Relaxed structures: Pnma PtSi(100) on I-4 Cu2ZnSnSe4(100)

3 cells of PtSi(100) on 1 of Cu2ZnSnSe4(100), with [001] along [010]; the film is strained by +4.7% and −4.3% in the plane and −0.1% along its normal. The learned potential PET-MAD placed the film on the substrate, for up to three pairs of terminations. DFT then relaxed up to 6 Å on each side of the interface, with the rest of the substrate held and the rest of the film rigid, and the same atoms of each slab alone.

The interface (16 Cu, 30 Pt, 32 Se, 30 Si, 8 Sn and 8 Zn atoms), relaxed in r2SCAN+rVV10:
124
Lattice="5.6784 0 0 0 11.3305 0 0 0 50.4" pbc="T T F"
Se 0.955 10.595 7.033
Se 4.841 0.908 7.16
Sn 0.591 3.031 8.243
Zn 2.81 0.097 8.545
Cu 0.47 9.152 8.763
Cu 2.75 5.533 9.406
Se 1.232 7.155 9.828
Se 4.369 4.069 9.939
Se 4.255 9.961 9.915
Se 1.506 1.418 10.113
Cu 5.67 11.322 11.328
Cu 2.875 2.86 11.405
Zn 5.605 5.606 11.358
Sn 2.828 8.493 11.415
Se 4.205 1.359 12.707
Se 1.518 4.307 12.752
Se 4.312 7.024 12.903
Se 1.321 9.972 12.859
Zn 2.839 0 14.225
Sn 0 2.833 14.225
Cu 2.839 5.665 14.225
Cu 0 8.498 14.225
Se 1.366 7.024 15.546
Se 4.357 9.972 15.591
Se 1.473 1.359 15.742
Se 4.161 4.307 15.698
Cu 0 0 17.064
Cu 2.839 2.833 17.064
Zn 0 5.665 17.064
Sn 2.839 8.498 17.064
Se 4.205 1.359 18.386
Se 1.518 4.307 18.43
Se 1.321 9.972 18.537
Se 4.312 7.024 18.582
Zn 2.839 0 19.903
Sn 0 2.833 19.903
Cu 2.839 5.665 19.903
Cu 0 8.498 19.903
Se 1.366 7.024 21.225
Se 4.357 9.972 21.27
Se 1.473 1.359 21.421
Se 4.161 4.307 21.376
Cu 0 0 22.742
Cu 2.839 2.833 22.742
Zn 0 5.665 22.742
Sn 2.839 8.498 22.742
Se 4.205 1.359 24.064
Se 1.518 4.307 24.109
Se 1.349 9.994 24.234
Se 4.338 7.082 24.283
Sn 0.049 2.763 25.552
Cu 2.724 5.814 25.56
Zn 2.991 11.228 25.597
Cu 5.66 8.578 25.68
Se 4.013 4.175 26.841
Se 1.463 7.259 26.985
Se 1.645 1.359 27.092
Se 4.412 10.049 27.134
Zn 0.028 5.599 27.801
Cu 0.208 0.11 28.518
Cu 3.161 2.72 28.692
Sn 2.261 9.546 28.976
Se 3.893 6.82 29.166
Se 1.073 3.887 29.254
Si 5.131 2.201 29.807
Si 5.324 10.36 30.445
Si 5.573 6.775 30.683
Pt 0.937 0.922 31.151
Pt 3.258 2.746 31.343
Pt 0.992 8.669 31.387
Pt 1.014 4.902 31.511
Pt 3.216 10.359 31.482
Pt 3.246 6.611 31.64
Si 4.422 4.58 32.246
Si 4.457 0.927 32.259
Si 4.432 8.503 32.408
Si 1.525 2.55 33.035
Si 1.539 6.37 33.333
Si 1.542 10.207 33.269
Pt 0.259 0.687 34.163
Pt 3.772 2.501 34.238
Pt 0.282 4.332 34.172
Pt 0.304 8.204 34.23
Pt 3.792 6.26 34.318
Pt 3.795 10.082 34.312
Si 2.521 0.694 35.12
Si 2.547 4.396 35.142
Si 2.584 8.23 35.181
Si 5.423 2.722 36.049
Si 5.423 6.499 36.049
Si 5.423 10.276 36.049
Pt 0.989 0.845 36.971
Pt 0.989 4.621 36.971
Pt 0.989 8.398 36.971
Pt 3.143 2.732 37.056
Pt 3.143 6.509 37.056
Pt 3.143 10.286 37.056
Si 4.388 0.849 37.973
Si 4.388 4.626 37.973
Si 4.388 8.403 37.973
Si 1.593 2.735 38.901
Si 1.593 6.511 38.901
Si 1.593 10.288 38.901
Pt 0.35 0.847 39.735
Pt 0.35 4.624 39.735
Pt 0.35 8.401 39.735
Pt 3.879 2.736 39.846
Pt 3.879 6.513 39.846
Pt 3.879 10.29 39.846
Si 2.601 0.848 40.832
Si 2.601 4.625 40.832
Si 2.601 8.402 40.832
Si 5.396 2.736 41.773
Si 5.396 6.512 41.773
Si 5.396 10.289 41.773
Pt 0.892 0.847 42.549
Pt 0.892 4.623 42.549
Pt 0.892 8.4 42.549
Pt 3.119 2.737 42.654
Pt 3.119 6.513 42.654
Pt 3.119 10.29 42.654
Si 4.318 0.847 43.404
Si 4.318 4.624 43.404
Si 4.318 8.401 43.404

The strained slab of Pnma PtSi(100) alone (30 Pt and 30 Si atoms), relaxed in r2SCAN+rVV10:
60
Lattice="5.6784 0 0 0 11.3305 0 0 0 25.92" pbc="T T F"
Si 5.466 2.964 6.467
Si 5.466 6.741 6.467
Si 5.466 10.518 6.466
Pt 0.975 1.094 7.239
Pt 0.975 4.871 7.24
Pt 0.975 8.648 7.239
Pt 3.252 2.92 7.449
Pt 3.252 6.697 7.449
Pt 3.252 10.474 7.449
Si 4.428 1.014 8.213
Si 4.428 4.79 8.213
Si 4.428 8.567 8.213
Si 1.518 2.602 9.142
Si 1.518 6.378 9.142
Si 1.518 10.155 9.142
Pt 0.237 0.616 10.11
Pt 0.237 4.393 10.11
Pt 0.237 8.169 10.11
Pt 3.756 2.463 10.259
Pt 3.756 6.24 10.26
Pt 3.756 10.017 10.259
Si 2.499 0.638 11.073
Si 2.499 4.414 11.073
Si 2.499 8.191 11.073
Si 5.394 2.766 12
Si 5.394 6.543 12
Si 5.394 10.32 12
Pt 0.96 0.889 12.922
Pt 0.96 4.665 12.922
Pt 0.96 8.442 12.922
Pt 3.114 2.776 13.007
Pt 3.114 6.553 13.007
Pt 3.114 10.33 13.007
Si 4.359 0.893 13.923
Si 4.359 4.67 13.923
Si 4.359 8.447 13.923
Si 1.563 2.779 14.852
Si 1.563 6.556 14.852
Si 1.563 10.332 14.852
Pt 0.321 0.891 15.686
Pt 0.321 4.668 15.686
Pt 0.321 8.445 15.686
Pt 3.85 2.78 15.797
Pt 3.85 6.557 15.797
Pt 3.85 10.334 15.797
Si 2.572 0.892 16.783
Si 2.572 4.669 16.783
Si 2.572 8.446 16.783
Si 5.367 2.78 17.724
Si 5.367 6.556 17.724
Si 5.367 10.333 17.724
Pt 0.863 0.891 18.5
Pt 0.863 4.668 18.5
Pt 0.863 8.444 18.5
Pt 3.09 2.781 18.605
Pt 3.09 6.558 18.605
Pt 3.09 10.334 18.605
Si 4.289 0.891 19.355
Si 4.289 4.668 19.355
Si 4.289 8.445 19.355

The interface (16 Cu, 30 Pt, 32 Se, 30 Si, 8 Sn and 8 Zn atoms), relaxed in r2SCAN+rVV10:
124
Lattice="5.6784 0 0 0 11.3305 0 0 0 50.4" pbc="T T F"
Se 1.311 4.441 6.877
Se 4.395 1.289 6.955
Sn 0.035 2.936 8.34
Zn 3.072 0.709 8.725
Cu 2.566 5.009 8.667
Cu 0.001 8.505 9.576
Se 1.52 6.89 9.873
Se 4.139 10.083 9.917
Se 1.338 1.431 10.109
Se 4.228 4.235 10.077
Cu 2.819 2.809 11.41
Zn 5.675 5.664 11.418
Cu 5.63 11.252 11.411
Sn 2.82 8.485 11.452
Se 4.205 1.359 12.759
Se 1.518 4.307 12.803
Se 1.321 9.972 12.91
Se 4.312 7.024 12.955
Zn 2.839 0 14.276
Sn 0 2.833 14.276
Cu 2.839 5.665 14.276
Cu 0 8.498 14.276
Se 1.366 7.024 15.598
Se 4.357 9.972 15.643
Se 4.161 4.307 15.749
Se 1.473 1.359 15.794
Cu 0 0 17.116
Cu 2.839 2.833 17.116
Zn 0 5.665 17.116
Sn 2.839 8.498 17.116
Se 4.205 1.359 18.437
Se 1.518 4.307 18.482
Se 4.312 7.024 18.633
Se 1.321 9.972 18.589
Zn 2.839 0 19.955
Sn 0 2.833 19.955
Cu 2.839 5.665 19.955
Cu 0 8.498 19.955
Se 1.366 7.024 21.276
Se 4.357 9.972 21.321
Se 4.161 4.307 21.428
Se 1.473 1.359 21.473
Cu 0 0 22.794
Cu 2.839 2.833 22.794
Zn 0 5.665 22.794
Sn 2.839 8.498 22.794
Se 4.205 1.359 24.116
Se 1.518 4.307 24.16
Se 4.335 7.046 24.315
Se 1.374 10.009 24.294
Sn 5.651 2.825 25.627
Zn 2.843 0.08 25.713
Cu 2.952 5.555 25.659
Cu 5.625 8.591 25.67
Se 1.363 6.98 26.814
Se 4.589 10.369 26.994
Se 4.213 4.219 27.247
Se 1.499 1.505 27.259
Sn 3.728 7.921 27.735
Zn 0.726 5.108 28.245
Cu 0.051 0.193 28.837
Cu 2.382 3.183 28.772
Se 1.892 9.52 29.072
Se 4.517 6.239 29.844
Si 1.456 4.452 30.503
Si 1.437 0.786 30.555
Si 1.376 8.236 30.838
Pt 2.671 2.6 31.389
Pt 4.918 0.628 31.478
Pt 2.576 6.376 31.472
Pt 2.648 10.26 31.456
Pt 4.926 4.371 31.638
Pt 4.864 8.106 31.64
Si 0.444 2.458 32.401
Si 0.345 10.055 32.42
Si 0.447 6.162 32.571
Si 3.298 0.333 33.309
Si 3.261 4.025 33.388
Si 3.253 7.853 33.453
Pt 2.002 2.091 34.268
Pt 2.038 5.858 34.342
Pt 1.981 9.671 34.269
Pt 5.499 0.174 34.415
Pt 5.529 3.962 34.435
Pt 5.525 7.719 34.451
Si 4.266 2.128 35.284
Si 4.283 5.896 35.305
Si 4.247 9.689 35.278
Si 1.472 0.504 36.194
Si 1.472 4.281 36.194
Si 1.472 8.058 36.194
Pt 2.717 2.381 37.116
Pt 2.717 6.158 37.116
Pt 2.717 9.935 37.116
Pt 4.871 0.494 37.201
Pt 4.871 4.271 37.201
Pt 4.871 8.047 37.201
Si 0.437 2.377 38.117
Si 0.437 6.154 38.117
Si 0.437 9.93 38.117
Si 3.32 0.491 39.045
Si 3.32 4.268 39.045
Si 3.32 8.045 39.045
Pt 2.078 2.379 39.88
Pt 2.078 6.155 39.88
Pt 2.078 9.932 39.88
Pt 5.606 0.49 39.991
Pt 5.606 4.267 39.991
Pt 5.606 8.043 39.991
Si 4.329 2.378 40.977
Si 4.329 6.155 40.977
Si 4.329 9.932 40.977
Si 1.446 0.49 41.918
Si 1.446 4.267 41.918
Si 1.446 8.044 41.918
Pt 2.62 2.379 42.694
Pt 2.62 6.156 42.694
Pt 2.62 9.933 42.694
Pt 4.847 0.489 42.799
Pt 4.847 4.266 42.799
Pt 4.847 8.043 42.799
Si 0.367 2.379 43.549
Si 0.367 6.155 43.549
Si 0.367 9.932 43.549
